Relaxed structures from a DFT study of Ga on Mo's site at the 1/2⟨111⟩ screw dislocation in Mo (Im-3m)

They can include metastable forms and reference structures, such as a clean host or a free molecule. Learned potentials proposed many of the starting structures, and made any amorphous part.

The defect in the dipole's cell (GaMo692), relaxed in PBEsol with the first 510 atoms held:
693
Lattice="26.8772 -24.396 1.3538 26.8772 24.396 -1.3538 0 0 8.1315" pbc="T T T"
Mo 27.551 21.079 -1.038
Mo 37.763 12.198 -0.619
Mo 14.741 12.197 -0.55
Mo 18.612 9.994 -0.378
Mo 33.944 9.976 -0.445
Mo 18.611 14.401 -0.379
Mo 33.944 14.419 -0.445
Mo 18.619 5.584 -0.28
Mo 22.465 7.778 -0.258
Mo 30.125 7.75 -0.296
Mo 26.304 9.98 -0.275
Mo 22.466 12.197 -0.3
Mo 30.128 12.197 -0.337
Mo 26.304 14.414 -0.275
Mo 22.464 16.616 -0.258
Mo 30.125 16.645 -0.294
Mo 30.104 3.303 -0.164
Mo 26.291 5.543 -0.197
Mo 26.291 18.851 -0.195
Mo 30.104 21.093 -0.162
Mo 18.591 1.157 -0.052
Mo 9.552 3.385 -0.087
Mo 22.445 3.35 -0.132
Mo 44.13 5.527 -0.096
Mo 26.25 1.105 -0.048
Mo 26.25 23.29 -0.046
Mo 40.315 3.336 0.076
Mo 9.573 7.785 0.066
Mo 33.864 -3.379 0.217
Mo 18.54 -3.298 0.217
Mo 37.721 -1.165 0.218
Mo 14.756 -1.093 0.219
Mo 40.31 7.77 0.152
Mo 46.767 -3.369 0.291
Mo 13.46 5.582 0.335
Mo 13.452 9.99 0.295
Mo 36.489 9.981 0.348
Mo 36.489 14.414 0.348
Mo 42.921 -1.168 0.367
Mo 4.481 -1.073 0.375
Mo 50.574 -1.123 0.409
Mo 36.49 5.544 0.408
Mo 14.707 -5.544 0.492
Mo 46.715 1.072 0.525
Mo 8.275 1.167 0.533
Mo 17.328 7.789 0.514
Mo 32.672 7.75 0.537
Mo 17.321 12.197 0.467
Mo 32.672 12.197 0.495
Mo 32.671 16.646 0.538
Mo 37.745 -9.991 0.606
Mo 37.737 -5.582 0.565
Mo 21.183 9.991 0.593
Mo 28.854 9.975 0.601
Mo 25.027 12.197 0.622
Mo 21.183 14.403 0.593
Mo 28.854 14.42 0.602
Mo 10.887 -7.77 0.749
Mo 36.44 1.092 0.681
Mo 13.476 1.164 0.683
Mo 32.656 3.297 0.683
Mo 17.332 3.379 0.684
Mo 28.844 5.531 0.683
Mo 21.181 5.573 0.682
Mo 25.023 7.767 0.661
Mo 25.022 16.627 0.661
Mo 21.18 18.821 0.681
Mo 28.843 18.864 0.685
Mo 41.624 -7.786 0.834
Mo 10.882 -3.336 0.824
Mo 28.804 1.088 0.845
Mo 24.998 3.333 0.777
Mo 42.866 3.307 0.773
Mo 8.274 5.585 0.841
Mo 24.997 21.062 0.779
Mo 24.946 -1.106 0.948
Mo 21.143 1.14 0.86
Mo 42.856 7.758 0.922
Mo 7.066 -5.528 0.996
Mo 41.644 -3.385 0.987
Mo 32.605 -1.158 0.952
Mo 17.288 -1.068 1.019
Mo 45.495 -5.585 1.072
Mo 39.037 1.108 1.125
Mo 12.16 3.405 1.129
Mo 39.036 5.555 1.128
Mo 12.16 7.783 1.13
Mo 39.037 9.986 1.128
Mo 49.321 -3.351 1.222
Mo 7.031 -1.067 1.238
Mo 17.254 -5.528 1.26
Mo 36.428 -3.385 1.264
Mo 45.468 -1.158 1.301
Mo 35.217 7.758 1.334
Mo 16.033 9.992 1.327
Mo 35.216 12.198 1.302
Mo 16.033 14.403 1.326
Mo 35.217 16.638 1.335
Mo 36.449 -7.785 1.418
Mo 13.438 -3.337 1.432
Mo 3.176 1.141 1.397
Mo 49.269 1.088 1.41
Mo 16.046 5.584 1.418
Mo 31.4 9.973 1.448
Mo 31.4 14.422 1.449
Mo 13.434 -12.198 1.52
Mo 13.433 -7.771 1.506
Mo 35.207 3.307 1.482
Mo 31.394 5.524 1.536
Mo 19.9 7.787 1.502
Mo 23.747 9.985 1.53
Mo 19.897 12.197 1.456
Mo 27.58 12.197 1.513
Mo 23.747 14.409 1.53
Mo 19.899 16.607 1.502
Mo 31.394 18.871 1.538
Mo 40.328 -9.991 1.648
Mo 41.633 1.091 1.572
Mo 10.846 1.166 1.581
Mo 45.417 3.297 1.571
Mo 6.988 3.379 1.576
Mo 19.891 3.368 1.649
Mo 23.737 5.558 1.61
Mo 27.576 7.757 1.552
Mo 27.576 16.637 1.553
Mo 23.736 18.836 1.611
Mo 40.336 -5.583 1.687
Mo 31.358 1.073 1.729
Mo 16.045 1.166 1.726
Mo 27.551 3.316 1.671
Mo 27.551 21.079 1.672
Mo 27.5 -23.273 1.845
Mo 9.613 -5.544 1.763
Mo 27.5 -1.123 1.845
Mo 23.697 1.122 1.766
Mo 41.583 5.543 1.848
Mo 44.204 -7.79 1.866
Mo 35.151 -1.167 1.885
Mo 19.838 -1.074 1.882
Mo 10.861 5.582 1.923
Mo 41.585 9.981 1.909
Mo 44.208 -3.379 2.035
Mo 5.78 -3.297 2.04
Mo 40.35 -1.167 2.029
Mo 9.564 -1.092 2.039
Mo 15.989 -3.308 2.129
Mo 37.763 7.77 2.105
Mo 37.763 12.198 2.091
Mo 35.15 -5.585 2.193
Mo 1.927 -1.089 2.201
Mo 48.02 -1.142 2.214
Mo 37.759 3.336 2.178
Mo 14.747 7.785 2.193
Mo 14.741 12.197 2.161
Mo 15.98 -7.759 2.277
Mo 51.823 1.105 2.303
Mo 5.729 1.157 2.31
Mo 14.768 3.384 2.347
Mo 18.612 9.994 2.332
Mo 33.944 9.976 2.265
Mo 18.611 14.401 2.332
Mo 33.944 14.419 2.266
Mo 44.165 1.067 2.373
Mo 33.943 5.527 2.351
Mo 18.619 5.584 2.431
Mo 30.125 7.75 2.415
Mo 26.304 9.98 2.436
Mo 22.466 12.197 2.411
Mo 30.128 12.197 2.373
Mo 26.304 14.414 2.436
Mo 30.125 16.645 2.417
Mo 39.037 -12.198 2.483
Mo 12.16 -9.986 2.483
Mo 39.036 -7.784 2.481
Mo 12.16 -5.555 2.483
Mo 39.037 -3.406 2.482
Mo 12.159 -1.109 2.486
Mo 30.104 3.303 2.546
Mo 26.291 5.543 2.514
Mo 22.465 7.778 2.452
Mo 22.464 16.616 2.452
Mo 26.291 18.851 2.515
Mo 30.104 21.093 2.549
Mo 33.908 1.067 2.592
Mo 9.552 3.385 2.624
Mo 22.445 3.35 2.579
Mo 44.13 5.527 2.615
Mo 26.25 1.105 2.663
Mo 18.591 1.157 2.659
Mo 26.25 23.29 2.665
Mo 42.922 -5.586 2.769
Mo 8.331 -3.307 2.838
Mo 22.392 -1.089 2.766
Mo 30.053 -1.141 2.751
Mo 40.315 3.336 2.786
Mo 9.573 7.785 2.777
Mo 33.864 -3.379 2.928
Mo 18.54 -3.298 2.928
Mo 37.721 -1.165 2.929
Mo 14.756 -1.093 2.93
Mo 40.31 7.77 2.862
Mo 46.767 -3.369 3.001
Mo 13.46 5.582 3.046
Mo 13.452 9.99 3.005
Mo 42.921 -1.168 3.078
Mo 4.481 -1.073 3.086
Mo 50.574 -1.123 3.12
Mo 36.49 5.544 3.118
Mo 36.489 9.981 3.058
Mo 36.489 14.414 3.059
Mo 14.707 -5.544 3.203
Mo 46.715 1.072 3.236
Mo 8.275 1.167 3.243
Mo 17.328 7.789 3.224
Mo 32.672 7.75 3.247
Mo 17.321 12.197 3.178
Mo 32.672 12.197 3.205
Mo 32.671 16.646 3.249
Mo 37.745 -14.406 3.317
Mo 14.708 -9.982 3.263
Mo 37.745 -9.991 3.316
Mo 37.737 -5.582 3.276
Mo 21.183 9.991 3.303
Mo 28.854 9.975 3.312
Mo 25.027 12.197 3.332
Mo 21.183 14.403 3.303
Mo 28.854 14.42 3.313
Mo 36.441 1.092 3.392
Mo 13.476 1.164 3.394
Mo 32.656 3.297 3.394
Mo 17.332 3.379 3.394
Mo 28.844 5.531 3.393
Mo 21.181 5.573 3.393
Mo 25.023 7.767 3.371
Mo 25.022 16.627 3.372
Mo 21.18 18.821 3.392
Mo 28.844 18.864 3.396
Mo 10.887 -7.77 3.459
Mo 41.624 -7.786 3.545
Mo 10.882 -3.336 3.535
Mo 24.998 3.333 3.488
Mo 42.866 3.307 3.483
Mo 24.997 21.062 3.489
Mo 21.143 1.14 3.571
Mo 28.804 1.088 3.556
Mo 8.274 5.585 3.552
Mo 42.856 7.758 3.633
Mo 7.066 -5.528 3.707
Mo 41.644 -3.385 3.697
Mo 32.605 -1.158 3.663
Mo 17.288 -1.068 3.73
Mo 24.946 -1.106 3.658
Mo 45.495 -5.585 3.782
Mo 39.037 1.108 3.835
Mo 12.16 3.405 3.839
Mo 39.036 5.555 3.839
Mo 12.16 7.783 3.84
Mo 39.037 9.986 3.839
Mo 49.321 -3.351 3.932
Mo 7.031 -1.067 3.949
Mo 17.254 -5.528 3.97
Mo 36.429 -3.385 3.975
Mo 45.468 -1.158 4.011
Mo 35.217 7.758 4.045
Mo 16.033 9.992 4.037
Mo 35.216 12.198 4.013
Mo 16.033 14.403 4.036
Mo 35.217 16.638 4.045
Mo 36.449 -7.785 4.129
Mo 13.438 -3.337 4.143
Mo 3.176 1.141 4.108
Mo 49.269 1.088 4.12
Mo 16.046 5.584 4.129
Mo 13.434 -12.198 4.23
Mo 13.433 -7.771 4.217
Mo 35.207 3.307 4.193
Mo 31.394 5.524 4.246
Mo 19.9 7.787 4.213
Mo 23.747 9.985 4.24
Mo 31.4 9.973 4.158
Mo 19.897 12.197 4.166
Mo 27.58 12.197 4.223
Mo 23.747 14.409 4.24
Mo 31.4 14.422 4.159
Mo 19.899 16.607 4.212
Mo 31.394 18.871 4.248
Mo 41.633 1.091 4.283
Mo 10.846 1.166 4.292
Mo 45.417 3.297 4.281
Mo 6.988 3.379 4.286
Mo 23.737 5.558 4.321
Mo 27.576 7.757 4.262
Mo 27.576 16.637 4.264
Mo 23.736 18.836 4.321
Mo 40.328 -9.991 4.359
Mo 40.336 -5.583 4.398
Mo 31.358 1.073 4.439
Mo 16.045 1.166 4.437
Mo 27.551 3.316 4.381
Mo 19.891 3.368 4.359
Mo 27.551 21.079 4.383
Mo 9.613 -5.544 4.473
Mo 23.697 1.122 4.476
Mo 27.5 -23.273 4.556
Mo 44.204 -7.79 4.576
Mo 35.151 -1.167 4.596
Mo 19.838 -1.074 4.593
Mo 27.5 -1.123 4.556
Mo 41.583 5.543 4.558
Mo 10.861 5.582 4.634
Mo 41.585 9.981 4.619
Mo 44.209 -3.379 4.746
Mo 40.351 -1.167 4.739
Mo 9.564 -1.092 4.749
Mo 5.78 -3.298 4.751
Mo 15.989 -3.308 4.839
Mo 37.763 7.77 4.815
Mo 37.763 12.198 4.802
Mo 35.15 -5.585 4.903
Mo 1.927 -1.089 4.911
Mo 48.02 -1.142 4.924
Mo 37.759 3.336 4.889
Mo 14.747 7.785 4.903
Mo 14.741 12.197 4.871
Mo 15.98 -7.759 4.987
Mo 51.823 1.105 5.013
Mo 5.729 1.157 5.021
Mo 18.612 9.994 5.043
Mo 33.944 9.976 4.976
Mo 18.611 14.401 5.042
Mo 33.944 14.419 4.976
Mo 44.165 1.067 5.083
Mo 14.768 3.384 5.058
Mo 33.943 5.527 5.062
Mo 18.619 5.584 5.141
Mo 30.125 7.75 5.125
Mo 26.304 9.98 5.146
Mo 22.466 12.197 5.121
Mo 30.128 12.197 5.084
Mo 26.304 14.414 5.146
Mo 30.125 16.645 5.127
Mo 39.037 -12.198 5.193
Mo 12.16 -9.986 5.193
Mo 39.036 -7.784 5.192
Mo 12.16 -5.555 5.193
Mo 39.037 -3.406 5.193
Mo 12.159 -1.109 5.196
Mo 26.291 5.543 5.224
Mo 22.465 7.778 5.163
Mo 22.464 16.616 5.163
Mo 26.291 18.851 5.226
Mo 33.908 1.067 5.302
Mo 30.104 3.303 5.257
Mo 9.552 3.385 5.334
Mo 22.445 3.35 5.289
Mo 44.13 5.527 5.325
Mo 30.104 21.093 5.259
Mo 26.25 1.105 5.373
Mo 18.591 1.157 5.369
Mo 26.25 23.29 5.375
Mo 42.922 -5.586 5.48
Mo 8.331 -3.307 5.549
Mo 22.392 -1.089 5.476
Mo 30.053 -1.141 5.462
Mo 40.315 3.336 5.497
Mo 9.573 7.785 5.487
Mo 33.864 -3.379 5.638
Mo 18.54 -3.298 5.638
Mo 37.721 -1.164 5.639
Mo 14.756 -1.093 5.64
Mo 40.31 7.77 5.573
Mo 46.767 -3.369 5.712
Mo 13.452 9.99 5.716
Mo 42.921 -1.168 5.788
Mo 4.481 -1.073 5.796
Mo 50.574 -1.123 5.83
Mo 36.49 5.544 5.829
Mo 13.46 5.582 5.756
Mo 36.489 9.981 5.769
Mo 36.489 14.414 5.769
Mo 14.707 -5.544 5.913
Mo 46.715 1.072 5.946
Mo 17.328 7.789 5.935
Mo 17.321 12.197 5.888
Mo 32.672 12.197 5.916
Mo 37.745 -14.406 6.027
Mo 14.708 -9.982 5.973
Mo 37.745 -9.991 6.027
Mo 37.737 -5.582 5.986
Mo 8.275 1.167 5.954
Mo 32.672 7.75 5.958
Mo 21.183 9.991 6.014
Mo 28.854 9.975 6.022
Mo 25.027 12.197 6.043
Mo 21.183 14.403 6.014
Mo 28.854 14.42 6.024
Mo 32.671 16.646 5.96
Mo 36.44 1.092 6.102
Mo 13.476 1.164 6.105
Mo 32.656 3.297 6.104
Mo 17.332 3.379 6.105
Mo 28.844 5.531 6.104
Mo 21.181 5.573 6.103
Mo 25.023 7.767 6.082
Mo 25.022 16.627 6.083
Mo 21.18 18.821 6.103
Mo 28.844 18.864 6.107
Mo 10.887 -7.77 6.17
Mo 10.882 -3.336 6.245
Mo 24.998 3.333 6.198
Mo 42.866 3.307 6.194
Mo 24.997 21.062 6.2
Mo 41.624 -7.786 6.255
Mo 21.143 1.14 6.281
Mo 28.804 1.088 6.266
Mo 8.274 5.585 6.262
Mo 42.856 7.758 6.343
Mo 7.066 -5.528 6.417
Mo 41.644 -3.385 6.408
Mo 32.605 -1.158 6.374
Mo 17.288 -1.068 6.44
Mo 24.946 -1.106 6.369
Mo 45.495 -5.585 6.493
Mo 39.037 1.108 6.546
Mo 39.036 5.555 6.55
Mo 39.037 9.986 6.549
Mo 49.321 -3.351 6.643
Mo 12.16 3.405 6.55
Mo 12.16 7.783 6.551
Mo 17.254 -5.528 6.681
Mo 36.428 -3.385 6.685
Mo 45.468 -1.158 6.722
Mo 7.031 -1.067 6.659
Mo 16.033 9.992 6.748
Mo 35.216 12.198 6.724
Mo 16.033 14.403 6.747
Mo 36.449 -7.785 6.839
Mo 3.176 1.141 6.819
Mo 49.269 1.088 6.83
Mo 16.046 5.584 6.839
Mo 35.217 7.758 6.756
Mo 35.217 16.638 6.756
Mo 13.434 -12.198 6.941
Mo 13.433 -7.771 6.927
Mo 13.438 -3.337 6.854
Mo 35.207 3.307 6.903
Mo 19.9 7.787 6.924
Mo 31.4 9.973 6.869
Mo 19.897 12.197 6.877
Mo 27.58 12.197 6.934
Mo 31.4 14.422 6.87
Mo 19.899 16.607 6.923
Mo 41.633 1.091 6.994
Mo 10.846 1.166 7.003
Mo 45.417 3.297 6.992
Mo 6.988 3.379 6.997
Mo 31.394 5.524 6.957
Mo 23.737 5.558 7.032
Mo 27.576 7.757 6.973
Mo 23.747 9.985 6.951
Mo 23.747 14.409 6.951
Mo 27.576 16.637 6.974
Mo 23.736 18.836 7.032
Mo 31.394 18.871 6.959
Mo 40.328 -9.991 7.069
Mo 40.336 -5.583 7.108
Mo 31.358 1.073 7.149
Mo 16.045 1.166 7.148
Mo 27.551 3.316 7.092
Mo 19.891 3.368 7.07
Mo 9.613 -5.544 7.184
Mo 23.697 1.122 7.187
Mo 27.5 -23.273 7.266
Mo 44.204 -7.79 7.287
Mo 35.152 -1.167 7.306
Mo 19.838 -1.074 7.304
Mo 27.5 -1.123 7.266
Mo 41.583 5.543 7.269
Mo 10.861 5.582 7.345
Mo 41.585 9.981 7.329
Mo 40.351 -1.167 7.449
Mo 44.209 -3.379 7.457
Mo 5.78 -3.297 7.462
Mo 15.989 -3.308 7.55
Mo 9.564 -1.092 7.46
Mo 37.763 7.77 7.526
Mo 35.15 -5.585 7.614
Mo 1.927 -1.089 7.622
Mo 48.02 -1.142 7.634
Mo 37.759 3.336 7.599
Mo 14.747 7.785 7.614
Mo 15.98 -7.759 7.698
Mo 51.823 1.105 7.724
Mo 5.729 1.157 7.732
Mo 44.165 1.067 7.793
Mo 14.768 3.384 7.769
Mo 33.943 5.527 7.772
Mo 39.037 -12.198 7.903
Mo 12.16 -9.986 7.904
Mo 39.036 -7.784 7.902
Mo 12.16 -5.555 7.904
Mo 39.037 -3.406 7.904
Mo 12.159 -1.109 7.907
Mo 33.908 1.067 8.012
Mo 42.922 -5.586 8.191
Mo 22.392 -1.089 8.187
Mo 30.053 -1.141 8.172
Mo 8.33 -3.307 8.26
Mo 37.745 -14.406 8.737
Mo 14.708 -9.982 8.684
Mo 4.431 3.367 0.609
Mo 46.68 5.525 0.719
Mo 28.752 -3.351 1.032
Mo 24.905 -18.851 1.095
Mo 24.905 -5.546 1.097
Mo 21.093 -3.306 1.065
Mo 32.578 -18.812 1.182
Mo 21.073 -16.645 1.193
Mo 28.731 -16.616 1.158
Mo 24.909 -14.388 1.192
Mo 21.07 -12.198 1.236
Mo 28.697 -12.198 1.218
Mo 24.909 -10.008 1.192
Mo 21.073 -7.752 1.195
Mo 28.731 -7.78 1.158
Mo 32.578 -5.584 1.18
Mo 17.253 -14.42 1.344
Mo 32.584 -14.401 1.277
Mo 17.252 -9.977 1.345
Mo 32.583 -9.995 1.277
Mo 36.454 -12.198 1.451
Mo 23.645 -21.079 1.938
Mo 23.645 -3.318 1.941
Mo 27.46 -18.834 1.999
Mo 27.459 -5.562 2
Mo 31.307 -3.367 1.962
Mo 23.621 -16.638 2.054
Mo 31.294 -16.607 2.108
Mo 27.462 -14.433 2.066
Mo 23.591 -12.198 2.086
Mo 27.462 -9.963 2.066
Mo 23.621 -7.758 2.056
Mo 31.294 -7.789 2.108
Mo 19.803 -5.526 2.075
Mo 19.799 -14.421 2.161
Mo 31.301 -12.198 2.152
Mo 19.8 -9.976 2.162
Mo 35.163 -14.403 2.285
Mo 15.979 -12.199 2.309
Mo 35.163 -9.993 2.285
Mo 47.969 3.301 2.418
Mo 26.199 -21.062 2.832
Mo 26.198 -3.334 2.834
Mo 22.354 -18.862 2.928
Mo 30.014 -18.819 2.927
Mo 26.174 -16.631 2.948
Mo 26.173 -7.765 2.949
Mo 30.014 -5.577 2.927
Mo 22.354 -5.535 2.93
Mo 22.34 -14.422 3.008
Mo 30.016 -14.406 3.017
Ga 26.177 -12.197 2.991
Mo 22.341 -9.974 3.009
Mo 30.016 -9.99 3.017
Mo 18.526 -16.646 3.072
Mo 33.869 -16.606 3.098
Mo 18.529 -12.198 3.113
Mo 33.871 -12.198 3.144
Mo 18.526 -7.751 3.074
Mo 33.868 -7.79 3.096
Mo 4.429 3.369 3.319
Mo 46.68 5.524 3.43
Mo 28.753 -21.045 3.742
Mo 28.751 -3.351 3.742
Mo 24.905 -18.849 3.806
Mo 24.905 -5.548 3.808
Mo 21.091 -3.302 3.775
Mo 32.578 -18.811 3.892
Mo 21.074 -16.644 3.904
Mo 28.733 -16.617 3.87
Mo 24.88 -14.438 3.896
Mo 21.07 -12.198 3.95
Mo 28.758 -12.198 3.925
Mo 24.88 -9.959 3.897
Mo 21.074 -7.752 3.906
Mo 28.732 -7.779 3.871
Mo 32.577 -5.585 3.89
Mo 32.583 -14.401 3.989
Mo 32.582 -9.995 3.989
Mo 17.254 -14.42 4.055
Mo 17.254 -9.978 4.055
Mo 36.458 -12.198 4.161
Mo 23.645 -21.08 4.649
Mo 27.46 -18.835 4.711
Mo 27.46 -5.562 4.712
Mo 31.305 -3.37 4.672
Mo 23.645 -3.317 4.651
Mo 23.621 -16.637 4.768
Mo 31.295 -16.608 4.819
Mo 27.433 -14.381 4.772
Mo 23.648 -12.198 4.789
Mo 27.432 -10.015 4.772
Mo 23.621 -7.76 4.77
Mo 31.295 -7.788 4.819
Mo 19.802 -5.525 4.786
Mo 19.798 -14.422 4.872
Mo 31.298 -12.198 4.864
Mo 19.798 -9.975 4.873
Mo 35.164 -14.403 4.995
Mo 15.983 -12.198 5.019
Mo 35.164 -9.993 4.994
Mo 47.97 3.304 5.129
Mo 26.199 -21.06 5.543
Mo 26.198 -3.336 5.545
Mo 22.351 -18.868 5.639
Mo 30.016 -18.821 5.639
Mo 30.015 -5.575 5.638
Mo 22.351 -5.529 5.641
Mo 26.176 -16.628 5.661
Mo 22.341 -14.42 5.721
Mo 30.013 -14.406 5.73
Mo 26.169 -12.198 5.73
Mo 22.341 -9.976 5.722
Mo 30.014 -9.99 5.73
Mo 26.175 -7.767 5.662
Mo 18.527 -16.646 5.783
Mo 33.868 -16.605 5.81
Mo 18.527 -12.198 5.825
Mo 18.527 -7.751 5.785
Mo 33.867 -7.791 5.808
Mo 33.877 -12.198 5.857
Mo 4.429 3.37 6.031
Mo 46.678 5.524 6.142
Mo 28.752 -21.047 6.451
Mo 24.904 -18.849 6.515
Mo 24.904 -5.548 6.516
Mo 21.093 -3.306 6.486
Mo 28.751 -3.349 6.451
Mo 32.58 -18.812 6.601
Mo 21.075 -16.645 6.613
Mo 28.726 -16.605 6.574
Mo 24.89 -14.419 6.599
Mo 28.736 -12.198 6.625
Mo 24.89 -9.977 6.599
Mo 21.075 -7.752 6.615
Mo 28.725 -7.791 6.574
Mo 32.58 -5.584 6.599
Mo 32.582 -14.399 6.697
Mo 21.082 -12.198 6.652
Mo 32.582 -9.998 6.696
Mo 17.252 -14.421 6.764
Mo 17.251 -9.976 6.764
Mo 36.455 -12.198 6.871
Mo 23.646 -21.082 7.361
Mo 27.462 -18.833 7.423
Mo 27.462 -5.563 7.424
Mo 31.305 -3.371 7.383
Mo 23.646 -3.315 7.363
Mo 23.627 -16.627 7.484
Mo 31.293 -16.608 7.532
Mo 27.452 -14.415 7.497
Mo 23.612 -12.198 7.515
Mo 27.451 -9.981 7.497
Mo 23.627 -7.77 7.485
Mo 31.293 -7.788 7.531
Mo 19.801 -5.525 7.498
Mo 19.799 -14.42 7.584
Mo 31.286 -12.198 7.58
Mo 19.799 -9.977 7.585
Mo 35.165 -14.405 7.708
Mo 15.983 -12.198 7.73
Mo 35.165 -9.992 7.707
Mo 47.97 3.304 7.84
Mo 26.199 -21.061 8.252
Mo 22.353 -18.864 8.347
Mo 30.017 -18.824 8.346
Mo 30.017 -5.572 8.346
Mo 22.353 -5.533 8.35
Mo 26.199 -3.336 8.254
Mo 26.173 -16.629 8.367
Mo 22.343 -14.422 8.427
Mo 30.014 -14.403 8.437
Mo 26.169 -12.198 8.38
Mo 22.343 -9.974 8.428
Mo 30.014 -9.993 8.437
Mo 26.172 -7.767 8.368
Mo 18.526 -16.645 8.493
Mo 33.868 -16.606 8.518
Mo 18.522 -12.198 8.534
Mo 18.526 -7.752 8.494
Mo 33.867 -7.791 8.517
Mo 33.875 -12.198 8.564
Mo 28.753 -21.046 9.163
